Relaxed point defects in PtPd3As8 (P21/c)

Each is one defect in a periodic cell, named by the atoms that it adds and removes. Nearby atoms may have rearranged, and its site needn't be the most stable one. Unless it was free, the lattice is the bulk crystal's, which may come from another functional.

One interstitial H atom (As32HPd12Pt4), relaxed in r2SCAN+rVV10 with the lattice free:
49
Lattice="-0.0305 -12.0532 0.0278 -0.0513 -18.0659 -5.9747 12.0938 18.0825 12.0104" pbc="T T T"
As 0.622 -18.755 -3.664
As 2.236 -15.755 -3.686
As 0.622 -12.734 -3.686
As 2.251 -21.771 -3.64
Pd 2.878 -24.127 -2.957
Pd 2.926 -18.047 -2.958
As 3.64 -20.334 -2.262
As 3.631 -14.392 -2.268
As 0.643 -14.349 -0.665
As 2.254 -11.34 -0.658
As 0.665 -8.32 -0.685
As 2.239 -17.356 -0.643
Pd 2.948 -15.05 0.047
Pd 2.975 -9.023 0.012
Pd 5.952 -18.03 0.067
Pd 5.979 -12.081 0.082
As 5.29 -9.717 0.707
As 3.667 -6.718 0.709
As 5.26 -15.719 0.763
As 3.646 -12.749 0.755
As 6.753 -6.738 2.288
As 6.714 -12.64 2.365
Pd 5.991 -9.03 3.025
Pd 9.008 -5.975 3.041
Pd 6.05 -2.836 2.992
As 5.285 0.739 3.737
As 5.204 -5.732 3.809
H 5.604 -4.205 3.88
As 8.298 -5.292 5.349
As 6.722 -2.258 5.343
As 8.325 0.742 5.335
As 6.734 3.687 5.324
Pt 12.011 -5.991 6.049
Pd 9.02 -2.978 6.036
Pt 12.028 0.036 6.041
Pd 9.047 3.046 6.023
As 11.328 -3.677 6.747
As 9.726 -0.665 6.726
As 11.349 2.351 6.732
As 9.74 5.363 6.711
As 8.346 2.365 8.319
As 8.361 8.366 8.311
Pt 12.038 3.041 9.038
Pd 9.063 6.068 9.033
Pt 12.032 -2.983 9.05
As 9.745 3.748 9.73
As 11.361 6.765 9.739
As 9.758 9.771 9.713
As 11.335 0.732 9.75
